Relaxed structures: amorphous SiO2/HfO2 with an oxide layer of 50% Ge and 50% Po

Each slab has the added oxide between SiO2 below and HfO2 above. Learned potentials melted, quenched and relaxed it. DFT then relaxed only its middle, for up to 12 steps.

A slab (Ge4Hf24O112Po4Si24), relaxed in r2SCAN:
168
Lattice="10.5 0 0 0 10.5 0 0 0 29" pbc="T T F"
O 1.002 2.716 5.1
O 2.278 7.878 5.122
O 2.104 0.169 5.163
O 9.487 4.816 5.218
O 1.642 5.239 5.229
O 3.65 2.209 5.366
O 10.461 9.365 5.425
Si 0.465 4.179 5.643
Si 2.14 1.703 5.715
Si 1.547 9.244 5.704
O 4.192 6.049 5.808
Si 2.596 6.413 5.827
O 9.032 7.354 5.808
O 7.857 9.764 5.771
O 6.905 5.936 5.866
O 5.622 3.816 5.965
O 6.033 1.217 6.137
Si 8.516 5.862 6.079
Si 9.152 8.893 6.237
Si 4.952 2.414 6.313
Si 5.515 5.344 6.48
Si 6.982 0.121 6.839
O 0.287 3.91 7.233
O 1.738 9.137 7.308
O 2.01 1.713 7.351
O 2.138 6.531 7.382
O 8.753 5.523 7.643
O 6.092 9.52 7.669
O 8.085 0.843 7.823
O 4.447 2.524 7.864
O 9.304 9.105 7.872
O 5.449 5.414 8.116
O 3.814 0.083 8.231
Si 2.284 7.912 8.204
Si 9.769 4.477 8.333
Si 3.244 1.565 8.393
O 3.886 8.082 8.453
Si 4.805 9.402 8.64
Si 9.008 10.396 8.809
O 8.77 3.441 9.167
O 10.272 0.726 9.416
O 0.214 5.262 9.401
Si 4.665 5.471 9.535
O 2.991 5.408 9.574
O 1.531 7.568 9.61
O 3.089 1.8 9.981
Si 1.511 5.981 10.05
O 8.106 9.82 10.023
O 5.415 9.722 10.104
O 6.824 1.573 10.238
O 4.912 4.036 10.237
O 5.267 6.729 10.341
Si 7.943 2.771 10.443
Si 6.772 10.47 10.69
Si 0.034 1.485 10.873
O 0.93 2.832 10.959
O 9.07 2.033 11.351
Po 3.383 3.313 11.368
O 7.319 3.934 11.368
O 1.487 5.599 11.632
O 0.524 0.386 11.944
Po 6.262 7.114 12.108
O 6.708 10.06 12.23
O 5.112 2.75 12.52
Po 0.116 4.362 12.642
Si 6.336 3.896 12.713
O 5.528 5.337 12.715
O 9.662 8.768 12.758
O 9.559 6.15 12.867
O 4.568 7.828 12.91
Si 10.364 10.146 13.252
O 1.963 3.611 13.411
Po 5.055 0.375 13.573
Si 9.266 7.512 13.729
O 9.28 0.636 13.91
O 7.256 3.865 13.982
O 7.651 7.497 14.111
O 1.154 9.8 14.233
O 3.289 1.092 14.56
O 6.519 1.133 14.594
Ge 4.438 7.823 14.7
O 0.148 4.224 14.947
O 4.975 9.444 14.997
Ge 1.667 3.192 15.149
O 10.109 7.678 15.073
Si 2.004 0.341 15.218
Ge 8.157 0.842 15.257
O 0.988 1.607 15.377
O 3.036 7.19 15.497
O 5.517 6.799 15.576
O 5.086 3.347 15.69
O 8.296 2.377 16.002
Hf 6.914 3.816 16.066
O 8.595 5.449 16.059
Hf 1.194 7.858 16.334
O 8.27 9.979 16.305
O 2.616 3.762 16.4
Si 10.107 4.925 16.394
Hf 7.441 7.1 16.378
O 2.402 9.836 16.434
O 0.689 6.01 16.769
Hf 4.216 2.889 17.448
O 10.103 3.718 17.423
O 6.425 5.673 17.395
Hf 4.23 6.53 17.493
O 5.188 0.919 17.714
O 0.048 8.61 17.728
O 5.042 8.385 17.81
O 0.081 0.869 17.865
O 6.32 3.117 17.895
O 2.502 7.454 18.096
O 7.811 7.98 18.059
Hf 3.739 10.068 18.156
Hf 9.125 10.087 18.229
O 2.831 1.548 18.292
O 4.187 4.728 18.303
O 8.298 1.633 18.735
Ge 9.234 3.135 18.817
O 8.121 4.356 19.322
Hf 1.206 1.075 19.428
Hf 6.375 1.274 19.356
Hf 6.17 4.646 19.381
Hf 1.009 8.089 19.519
Hf 6.35 8.396 19.457
O 2.362 9.835 19.522
O 7.538 10.027 19.531
O 5.391 6.553 19.764
O 0.012 2.762 19.93
O 5.068 10.007 19.87
O 5.22 2.892 19.986
O 10.412 6.64 19.988
O 10.346 9.889 19.959
O 1.128 1.225 21.598
O 6.375 1.221 21.586
O 1.131 4.723 21.604
O 6.378 4.728 21.588
O 1.128 8.218 21.597
O 6.376 8.22 21.592
O 3.848 1.214 21.786
O 9.103 1.224 21.787
O 3.853 4.717 21.795
O 9.104 4.72 21.792
O 3.852 8.214 21.792
O 9.103 8.222 21.786
Hf 4.964 2.966 22.07
Hf 10.221 2.972 22.086
Hf 4.97 6.467 22.08
Hf 10.222 6.471 22.083
Hf 4.965 9.966 22.075
Hf 10.219 9.971 22.077
Hf 2.384 1.213 23.183
Hf 7.631 1.221 23.171
Hf 2.387 4.714 23.188
Hf 7.631 4.72 23.174
Hf 2.384 8.213 23.183
Hf 7.634 8.221 23.174
O 6.339 2.973 23.537
O 1.092 9.97 23.549
O 6.34 9.977 23.544
O 1.092 2.966 23.561
O 3.535 2.96 23.605
O 8.779 2.969 23.607
O 1.092 6.473 23.56
O 3.535 6.463 23.61
O 6.341 6.472 23.553
O 8.781 6.473 23.601
O 3.535 9.963 23.608
O 8.781 9.971 23.6

A slab (Ge4Hf24O112Po4Si24), relaxed in r2SCAN:
168
Lattice="10.5 0 0 0 10.5 0 0 0 29" pbc="T T F"
O 3.56 4.599 5.018
O 1.228 3.155 5.221
O 5.62 2.829 5.344
O 6.222 5.467 5.272
O 1.014 5.761 5.37
O 0.452 0.403 5.615
O 6.392 0.08 5.729
Si 5.069 4.354 5.664
Si 2.032 4.522 5.669
O 8.871 6.285 5.685
O 6.923 8.059 5.793
O 0.21 8.219 5.875
Si 7.275 6.494 6.027
Si 0.953 1.858 6.181
Si 10.4 6.647 6.172
Si 6.131 1.59 6.296
Si 10.399 9.663 6.548
Si 7.186 9.444 6.608
O 8.786 9.761 6.718
O 2.431 1.623 6.791
O 7.603 1.926 6.855
O 10.278 2.245 7.236
O 4.848 4.446 7.271
O 2.263 4.556 7.281
O 5.017 1.381 7.449
O 8.531 4.134 7.611
O 7.056 6.276 7.618
Si 8.781 2.547 7.743
O 0.083 6.417 7.782
Si 3.51 1.493 7.983
O 0.661 9.747 7.993
O 6.623 9.384 8.143
Si 3.548 4.322 8.24
Si 7.683 5.137 8.549
O 3.064 0.186 8.792
O 3.448 2.837 8.888
O 2.485 7.965 8.867
O 8.732 8.373 8.955
Si 1.938 9.501 9.031
Si 9.683 7.053 9.057
O 8.85 2.105 9.284
O 3.436 5.43 9.359
O 6.774 4.235 9.505
O 8.736 5.846 9.549
Si 7.335 8.972 9.583
Si 3.044 6.876 9.972
O 0.16 7.523 10.201
O 0.845 1.702 10.268
O 4.419 7.499 10.456
O 7.301 10.373 10.454
Si 9.845 2.257 10.556
O 6.825 7.785 10.602
O 1.754 9.718 10.622
O 10.123 3.766 11.041
Si 6.68 4.092 11.13
O 6.474 2.452 11.252
O 2.12 6.524 11.269
O 5.628 5.309 11.422
Si 5.607 6.994 11.412
Si 7.408 1.09 11.549
Po 2.403 1.849 11.566
O 8.991 1.49 11.683
Si 0.649 7.101 11.673
O 7.813 4.463 12.243
Si 1.95 9.437 12.244
O 10.092 6.14 12.346
Ge 9.55 4.522 12.511
O 0.746 8.421 12.595
O 3.374 8.892 12.608
O 1.709 0.467 12.825
O 1.779 3.2 12.816
O 7.045 0.629 13.02
O 5.406 7.307 12.961
O 9.933 4.078 14.134
O 4.947 10.292 14.19
Si 6.232 0.69 14.418
Hf 4.247 8.455 14.418
O 5.884 2.232 14.821
Po 6.093 5.66 14.79
Hf 1.421 3.021 14.857
O 10.203 7.191 14.916
O 2.352 8.683 15.043
O 0.175 1.415 15.113
O 6.29 7.626 15.192
O 3.25 2.464 15.327
O 3.964 6.312 15.329
O 1.738 4.944 15.355
O 7.266 0.157 15.576
Ge 0.9 8.146 15.769
O 7.946 5.392 15.887
Hf 10.11 5.547 15.991
Ge 4.769 2.775 16.146
Po 9.123 2.087 16.171
O 5.685 4.322 16.35
O 0.019 3.535 16.535
Si 2.807 5.732 16.457
O 4.858 9.216 16.525
O 10.48 9.302 16.666
O 1.364 6.705 16.84
Po 6.875 8.929 16.808
O 3.279 4.256 17.275
O 5.106 1.771 17.579
O 9.355 6.198 17.824
O 9.677 1.085 17.856
O 3.455 6.458 17.916
Hf 7.488 5.244 18.038
O 6.307 7.002 17.965
O 2.446 9.008 17.986
O 2.352 1.033 18.09
O 8.31 3.404 18.265
Hf 0.787 10.176 18.27
Hf 4.08 10.172 18.262
O 6.119 9.805 18.597
Ge 4.156 4.933 18.781
O 5.86 4.292 18.9
Hf 5.755 2.285 19.546
O 0.577 3.402 19.483
Hf 2.458 7.511 19.482
O 0.548 8.649 19.523
Hf 2.168 2.331 19.63
Hf 9.417 2.276 19.56
Hf 9.571 7.236 19.604
O 8.094 8.599 19.554
Hf 6.199 7.999 19.716
O 4.185 8.706 19.735
O 3.81 3.46 19.767
O 0.567 0.874 20.048
O 4.266 0.945 20.002
O 7.555 1.436 20.022
O 7.77 6.023 19.994
O 4.122 6.124 20.127
O 0.84 6.228 20.078
O 2.42 2.103 21.703
O 5.923 2.107 21.7
O 9.414 2.11 21.704
O 2.436 7.353 21.696
O 5.929 7.356 21.696
O 9.422 7.357 21.703
O 2.428 4.825 21.895
O 5.928 4.828 21.898
O 9.428 4.831 21.906
O 2.425 10.077 21.892
O 5.929 10.081 21.891
O 9.427 10.08 21.894
Hf 0.676 0.693 22.185
Hf 4.176 0.695 22.18
Hf 7.676 0.699 22.183
Hf 0.681 5.941 22.186
Hf 4.18 5.944 22.182
Hf 7.677 5.947 22.188
Hf 2.426 3.357 23.288
Hf 5.925 3.357 23.288
Hf 9.424 3.358 23.293
Hf 2.43 8.606 23.281
Hf 5.929 8.609 23.28
Hf 9.428 8.61 23.286
O 0.67 2.061 23.659
O 4.175 2.063 23.655
O 7.669 2.065 23.661
O 0.68 4.503 23.718
O 4.174 4.507 23.714
O 7.675 4.508 23.718
O 0.685 7.312 23.652
O 4.184 7.314 23.654
O 7.674 7.316 23.66
O 0.678 9.752 23.711
O 4.178 9.756 23.706
O 7.68 9.759 23.708

A slab (Ge4Hf24O112Po4Si24), relaxed in r2SCAN:
168
Lattice="10.5 0 0 0 10.5 0 0 0 29" pbc="T T F"
O 8.038 7.598 5.007
O 9.515 9.741 5.03
O 1.297 8.131 5.093
O 1.614 5.299 5.21
O 1.598 0.231 5.257
O 8.597 4.931 5.393
O 2.584 2.646 5.507
O 6.602 9.758 5.486
Si 8.099 9.102 5.637
Si 0.568 9.525 5.59
Si 1.216 6.733 5.933
O 4.185 0.449 5.968
O 0.085 3.268 6.005
Si 1.607 3.85 6.015
Si 8.619 6.443 5.971
Si 2.69 1.112 6.09
O 10.165 6.702 6.373
Si 9.147 3.828 6.468
O 7.977 2.748 6.634
Si 5.559 10.349 6.626
O 8.351 9.051 7.249
O 0.426 9.484 7.216
O 7.773 6.522 7.344
O 2.138 6.81 7.268
O 6.371 1.012 7.373
O 2.039 4.202 7.533
O 2.243 1.185 7.659
O 9.152 0.88 7.834
Si 7.746 1.691 7.83
O 5.19 9.317 7.858
O 9.245 4.48 7.977
Si 9.56 9.828 8.004
Si 2.451 5.575 8.281
Si 8.066 5.465 8.524
O 4.051 5.562 8.526
O 6.657 4.666 8.603
Si 2.435 1.588 9.26
O 7.459 2.324 9.255
Si 5.426 5.463 9.333
Si 5.465 8.571 9.29
O 5.943 7.016 9.413
O 1.59 5.604 9.62
O 9.378 9.385 9.561
O 3.994 1.813 9.713
O 3.904 8.487 9.807
O 2.042 0.159 9.957
O 1.666 2.904 9.974
O 8.627 5.798 9.991
O 6.707 9.355 10.084
Si 1.501 4.399 10.699
O 5.104 4.687 10.734
Si 2.957 9.492 10.668
Si 8.208 9.707 10.664
Si 7.486 2.136 10.842
O 8.346 0.779 11.058
Si 4.463 1.372 11.226
O 6.004 1.832 11.437
O 8.16 3.475 11.445
O 0.035 4.599 11.403
Si 8.898 4.938 11.364
O 1.828 8.602 11.433
O 4.185 10.277 11.423
O 2.715 4.836 11.776
O 8.589 8.978 12.092
Si 4.372 4.953 12.176
O 3.548 1.959 12.401
O 8.093 5.94 12.374
O 5.326 6.242 12.677
Si 1.522 8.307 13.007
Si 6.806 6.074 13.385
O 0.833 6.91 13.436
O 4.423 4.074 13.5
O 3.074 8.379 13.518
Ge 9.248 9.77 13.51
O 0.541 9.556 13.568
O 8.469 0.817 13.856
O 9.754 4.435 13.916
O 6.882 4.642 14.205
Hf 4.095 2.249 14.267
Po 1.294 4.972 14.293
O 7.07 7.245 14.466
O 3.87 0.27 14.854
O 6.025 1.954 14.926
Ge 8.399 4.367 14.977
O 9.072 9.099 15.139
O 2.463 2.909 15.18
Po 3.929 8.861 15.245
O 2.575 6.082 15.513
Po 7.582 1.136 15.751
O 2.128 8.87 16.036
O 8.435 2.977 16.061
O 0.144 1.081 16.189
O 0.548 4.495 16.234
Hf 7.945 7.691 16.242
O 8.538 5.615 16.264
Hf 0.386 9.66 16.334
O 6.516 8.997 16.653
Hf 1.388 2.522 16.878
Ge 3.082 5.657 17.134
O 4.795 5.859 17.1
O 9.801 8.19 17.27
Hf 9.727 4.808 17.76
O 2.637 4.114 17.883
O 2.559 1.511 18.01
O 6.476 0.624 18.183
O 5.811 3.433 18.194
O 7.333 7.036 18.185
O 2.291 6.827 18.269
O 1.029 9.893 18.293
O 0.089 3.099 18.456
Hf 5.955 9.04 18.64
Hf 5.931 5.378 18.768
O 4.161 9.78 18.778
O 8.256 3.97 18.903
Hf 0.569 8.039 18.988
Ge 5.821 1.959 19.09
O 9.953 6.207 19.082
O 4.996 7.316 19.297
Hf 2.614 0.195 19.533
Hf 2.877 3.478 19.884
O 4.338 4.962 19.937
O 4.302 1.867 19.963
Hf 3.291 6.78 20.097
Hf 8.284 7.217 20.061
Po 9.066 2.688 20.169
O 9.746 8.544 20.246
O 2.075 8.604 20.345
O 7.004 8.774 20.345
O 7.117 1.986 20.39
O 1.703 1.87 20.492
O 1.886 5.22 20.493
O 7.061 5.57 20.486
O 3.055 0.046 22.107
O 8.306 0.046 22.111
O 3.053 3.546 22.109
O 8.305 3.546 22.113
O 3.055 7.046 22.106
O 8.307 7.045 22.111
O 0.527 0.046 22.299
O 5.777 0.046 22.303
O 0.525 3.547 22.304
O 5.775 3.544 22.303
O 0.526 7.047 22.303
O 5.779 7.045 22.302
Hf 1.641 1.797 22.59
Hf 6.893 1.796 22.596
Hf 1.641 5.297 22.59
Hf 6.892 5.294 22.594
Hf 1.642 8.796 22.588
Hf 6.893 8.796 22.593
Hf 4.305 0.044 23.693
Hf 9.558 0.044 23.694
Hf 4.304 3.543 23.694
Hf 9.555 3.545 23.697
Hf 4.306 7.045 23.69
Hf 9.556 7.046 23.696
O 0.203 1.794 24.117
O 3.01 1.798 24.065
O 5.452 1.795 24.12
O 8.262 1.798 24.07
O 0.203 5.296 24.118
O 3.009 5.3 24.064
O 5.45 5.294 24.116
O 8.26 5.297 24.069
O 0.204 8.796 24.116
O 3.011 8.799 24.063
O 5.452 8.794 24.116
O 8.261 8.798 24.068

A slab (Ge4Hf24O112Po4Si24), relaxed in r2SCAN:
168
Lattice="10.5 0 0 0 10.5 0 0 0 30" pbc="T T F"
O 3.55 8.438 5.492
O 6.117 7.909 5.554
O 8.722 7.001 5.725
O 0.806 8.001 5.686
O 2.307 5.9 5.933
Si 2.321 7.546 6.114
O 5.354 0.035 6.151
O 6.654 5.325 6.194
Si 4.986 8.916 6.179
Si 7.18 6.887 6.284
O 6.625 2.439 6.556
Si 10.06 7.42 6.591
O 7.717 10.283 7.02
Si 6.469 0.862 7.076
O 0.992 3.598 7.127
Si 6.401 3.985 7.137
Si 1.484 5.181 7.182
O 0.138 6.085 7.351
O 9.618 8.591 7.642
O 4.889 4.062 7.706
O 2.421 7.739 7.729
O 7.299 7.582 7.77
O 4.834 8.659 7.785
Si 8.091 9.01 8.007
O 7.447 4.266 8.336
O 2.571 5.163 8.408
Si 1.266 2.675 8.462
O 0.709 1.144 8.574
Si 3.432 8.661 8.579
O 2.777 10.134 8.572
O 6.251 1.048 8.701
O 2.889 2.609 8.653
Si 3.678 4.028 8.773
Si 1.551 0.114 9.45
O 7.924 9.251 9.568
O 0.595 9.394 9.72
O 0.605 3.248 9.812
Si 7.373 4.344 9.98
O 10.01 7.16 10.093
O 3.606 8.213 10.102
O 4.203 4.282 10.239
Si 6.221 1.405 10.323
O 6.923 2.858 10.484
O 8.851 4.774 10.479
O 6.352 5.447 10.647
O 2.113 0.666 10.859
Si 0.138 8.432 10.889
O 4.69 1.452 10.977
Si 9.932 5.837 11.006
O 0.932 5.242 11.222
Si 7.886 9.42 11.161
O 7.057 0.335 11.257
Si 1.044 3.632 11.318
Si 4.915 5.155 11.402
Si 3.193 1.586 11.616
Si 3.114 7.774 11.579
O 2.535 3.078 11.661
O 1.483 7.94 11.697
O 9.462 9.298 11.685
O 3.889 6.365 11.792
O 7.116 8.227 11.991
O 9.564 6.505 12.416
O 0.014 3.165 12.456
O 5.235 4.313 12.737
O 3.646 8.852 12.681
O 3.128 1.155 13.202
Si 7.229 7.957 13.614
Si 9.644 6.551 14.014
Ge 10.38 3.46 14.216
O 5.741 7.708 14.231
O 7.88 9.309 14.167
O 8.006 6.66 14.287
O 0.853 0.258 14.433
O 8.89 2.634 14.438
Si 2.069 1.309 14.489
O 10.364 5.209 14.542
Po 4.44 9.202 14.479
Po 4.469 3.663 14.552
O 10.273 7.904 14.615
O 1.5 2.831 14.661
O 3.714 5.49 14.964
Hf 9.654 9.807 14.956
O 6.254 2.973 15.181
O 3.13 1.01 15.697
O 3.324 8.167 15.714
O 8.309 0.576 16.034
Hf 8 2.59 16.232
O 9.879 3.506 16.525
Hf 3.449 5.962 16.914
O 10 9.512 16.905
O 4.057 3.795 16.957
O 5.456 6.18 17.044
O 7.257 4.289 17.272
Po 7.486 6.316 17.272
Po 2.01 9.341 17.408
Hf 3.684 1.81 17.574
O 1.6 5.131 17.839
Ge 8.617 10.4 17.751
Ge 0.042 4.355 17.868
O 2.481 7.471 18.009
O 7.101 9.513 18.036
O 3.751 10.213 18.144
O 1.828 1.762 18.168
O 8.565 1.637 18.293
O 5.681 2.143 18.26
O 9.447 5.714 18.296
Hf 5.498 4.367 18.585
O 3.898 5.532 18.972
O 7.021 5.997 19.185
O 0.025 3.38 19.337
O 9.17 9.586 19.34
O 1.57 9.479 19.374
O 3.721 2.625 19.542
Hf 2.147 6.098 19.897
O 5.332 8.417 19.949
Ge 5.306 2.039 20.123
Hf 1.744 2.309 20.122
Hf 6.971 9.427 20.073
Hf 9.013 2.253 20.287
Hf 8.909 6.068 20.337
O 0.211 7.128 20.29
Hf 3.715 9.461 20.279
O 6.039 3.587 20.366
O 5.352 0.36 20.472
O 0.104 1.022 20.597
Hf 0.038 9.322 20.633
O 8.474 4.179 20.83
O 2.082 4.295 20.786
O 2.697 0.671 20.924
O 7.8 0.754 20.858
O 2.778 7.717 20.873
O 8.015 7.795 20.876
O 9.29 2.448 22.49
O 4.04 2.451 22.492
O 4.041 5.94 22.49
O 9.29 5.945 22.489
O 4.044 9.44 22.486
O 9.296 9.442 22.489
O 1.511 2.443 22.681
O 6.761 2.445 22.684
O 1.512 5.942 22.681
O 6.762 5.943 22.686
O 1.516 9.443 22.688
O 6.767 9.441 22.678
Hf 2.627 0.695 22.971
Hf 7.879 0.695 22.966
Hf 2.631 4.194 22.972
Hf 7.88 4.194 22.972
Hf 2.631 7.692 22.968
Hf 7.882 7.692 22.972
Hf 0.042 2.443 24.075
Hf 5.293 2.443 24.077
Hf 0.044 5.942 24.075
Hf 5.293 5.941 24.078
Hf 0.043 9.442 24.077
Hf 5.296 9.441 24.07
O 3.996 0.696 24.441
O 9.244 0.697 24.443
O 9.248 4.2 24.448
O 4 7.694 24.44
O 9.25 7.695 24.447
O 1.187 0.695 24.5
O 6.437 0.69 24.491
O 1.191 4.191 24.498
O 3.997 4.2 24.451
O 6.441 4.19 24.502
O 1.192 7.691 24.498
O 6.442 7.695 24.498

A slab (Ge4Hf24O112Po4Si24), relaxed in r2SCAN:
168
Lattice="10.5 0 0 0 10.5 0 0 0 29" pbc="T T F"
O 10.174 3.996 5.034
O 0.719 6.55 5.102
O 10.313 9.225 5.195
O 7.575 3.194 5.336
O 9.475 1.37 5.426
O 2.319 4.42 5.413
O 6.128 1.006 5.512
Si 9.132 2.937 5.743
O 4.923 3.544 5.687
Si 0.816 5 5.666
Si 0.765 8.012 5.806
O 2.261 8.677 5.866
Si 6.217 2.586 6.013
O 4.152 6.164 5.955
Si 10.264 0.127 6.079
O 5.412 8.695 6.089
Si 3.755 4.588 6.186
O 3.888 0.28 6.265
O 1.303 0.606 6.295
Si 5.433 10.312 6.407
Si 2.505 10.096 6.668
Si 4.936 7.294 6.831
O 9.269 3.171 7.347
O 0.504 5.069 7.264
O 6.242 6.45 7.278
O 0.287 7.834 7.35
O 9.679 10.195 7.542
O 6.409 2.52 7.638
O 3.454 4.271 7.749
O 8.171 8.088 7.7
O 6.099 10.469 7.889
Si 9.75 4.507 8.132
O 4.032 7.667 8.136
Si 9.619 8.668 8.1
O 8.523 5.543 8.258
Si 7.463 6.754 8.271
O 2.544 9.824 8.26
Si 6.594 1.3 8.7
Si 3.39 8.728 9.138
Si 3.358 3.976 9.312
O 7.961 1.158 9.536
O 3.019 2.404 9.615
O 10.244 4.045 9.592
O 6.865 7.176 9.72
O 9.773 8.662 9.697
O 5.517 1.693 9.829
O 4.765 9.049 9.939
O 2.542 5.121 10.134
O 2.401 8.047 10.188
O 4.725 4.01 10.369
Si 5.762 7.943 10.639
Si 4.2 2.042 10.737
Si 8.213 1.279 11.151
Si 10.091 3.84 11.191
O 4.91 6.736 11.314
Si 9.825 9.106 11.25
O 4.183 0.608 11.539
O 9.002 2.655 11.476
O 9.077 10.483 11.561
Si 1.983 8.285 11.729
O 6.49 8.968 11.671
O 0.84 9.405 11.704
O 9.617 5.262 11.81
O 0.986 3.494 11.908
Po 3.717 5.184 11.86
O 6.901 1.211 12.111
O 3.532 2.854 12.15
O 1.313 6.842 12.179
O 9.346 7.836 12.152
Ge 5.67 10.45 12.231
Si 10.237 6.533 12.593
O 3.202 8.695 12.649
Ge 1.957 2.541 13.044
O 1.177 1.087 13.42
O 5.177 10.057 13.831
Si 4.003 8.928 14.072
O 10.143 6.339 14.174
O 4.767 7.522 14.317
O 2.164 3.535 14.457
O 4.491 4.462 14.475
Po 9.761 1.122 14.634
O 8.651 9.868 14.9
O 2.271 6.589 15.129
O 3.026 9.434 15.218
O 8.402 2.566 15.263
Si 3.557 3.364 15.38
O 3.774 1.793 15.574
Po 8.265 8.032 15.553
Ge 0.635 6.305 15.704
Po 4.131 6.152 15.837
O 0.398 0.995 16.244
O 0.281 4.747 16.307
O 10.275 7.806 16.308
Hf 2.861 0.304 16.699
O 3.534 4.247 16.778
O 6.852 8.438 16.82
Ge 7.795 2.905 16.873
O 6.135 3.376 17.059
O 8.635 4.114 17.842
O 8.324 1.629 17.976
O 2.342 1.782 17.997
O 1.381 6.481 18
O 3.971 9.716 17.959
O 1.423 9.778 17.98
O 4.076 6.542 18.093
O 9.344 9.651 18.233
Hf 0.009 0.848 18.346
Hf 0.095 4.806 18.321
O 6.489 6.251 18.28
O 9.354 6.484 18.35
Hf 5.393 4.637 18.509
Hf 0.17 8.084 18.594
Hf 5.553 8.336 18.603
O 0.072 2.79 18.951
O 6.359 10.111 19.001
Hf 8.495 2.922 19.71
O 1.694 4.563 19.652
Hf 7.941 6.193 19.745
Hf 2.761 6.33 19.662
Hf 2.809 9.857 19.749
O 6.876 4.209 19.799
Hf 8.044 9.707 19.818
Hf 2.209 2.494 19.869
O 6.934 7.936 20.035
O 1.644 8.074 19.979
O 1.207 0.739 20.084
O 4.182 4.69 20.112
O 9.104 1.003 20.233
O 3.789 1.123 20.248
O 4.171 8.159 20.176
O 9.423 4.674 20.253
O 9.421 8.063 20.263
O 2.922 2.819 21.878
O 8.172 2.821 21.883
O 2.913 6.305 21.881
O 8.163 6.305 21.883
O 2.92 9.809 21.88
O 8.172 9.808 21.881
O 0.196 2.81 22.073
O 5.447 2.814 22.075
O 0.19 6.307 22.077
O 5.439 6.313 22.082
O 0.196 9.805 22.069
O 5.442 9.81 22.076
Hf 4.332 1.063 22.364
Hf 9.583 1.057 22.363
Hf 4.326 4.561 22.368
Hf 9.573 4.557 22.369
Hf 4.326 8.06 22.368
Hf 9.578 8.056 22.365
Hf 1.663 2.81 23.461
Hf 6.914 2.813 23.465
Hf 1.658 6.305 23.465
Hf 6.91 6.31 23.468
Hf 1.662 9.806 23.46
Hf 6.912 9.81 23.462
O 2.954 1.062 23.829
O 8.206 1.062 23.829
O 2.95 4.559 23.839
O 8.2 4.561 23.844
O 2.95 8.058 23.836
O 8.202 8.058 23.834
O 0.515 1.056 23.888
O 5.766 1.061 23.891
O 0.508 4.557 23.895
O 5.759 4.561 23.897
O 0.511 8.058 23.893
O 5.761 8.065 23.898
